Relaxed surfaces of SrSn (Cmcm)

Miller indices refer to the conventional cell with roughly a = 5.0 Å, b = 12.0 Å, c = 4.5 Å. A slab's termination, or an adsorbate's site, needn't be the most stable one. Unless it was free, the lattice is the bulk crystal's, which may come from another functional.

A (010) slab (4 Sn and 4 Sr atoms), relaxed in r2SCAN+rVV10:
8
Lattice="4.5091 0 0 0 5.0648 0 0 0 24.6669" pbc="T T F"
Sr 1.127 0 7.791
Sn 3.382 2.532 8.338
Sn 1.127 2.532 10.266
Sr 3.382 0 10.956
Sr 1.127 2.532 13.711
Sn 3.382 0 14.401
Sn 1.127 0 16.329
Sr 3.382 2.532 16.876

A (010) slab with Sn4 beyond the crystal's formula (10 Sn and 6 Sr atoms), relaxed in r2SCAN+rVV10:
16
Lattice="6.7812 0 0 0.7845 6.7356 0 0 0 24.6669" pbc="T T F"
Sr 4.532 2.526 7.684
Sn 1.534 5.894 8.199
Sn 1.142 2.526 8.306
Sn 4.925 5.894 8.308
Sn 2.643 0.841 10.264
Sn 6.422 4.211 10.264
Sr 6.053 0.827 10.949
Sr 3.012 4.224 10.949
Sr 2.662 0.827 13.718
Sr 6.402 4.224 13.718
Sn 6.033 0.841 14.403
Sn 3.031 4.211 14.403
Sn 4.532 2.526 16.36
Sn 1.534 5.894 16.359
Sn 4.925 5.894 16.468
Sr 1.142 2.526 16.983
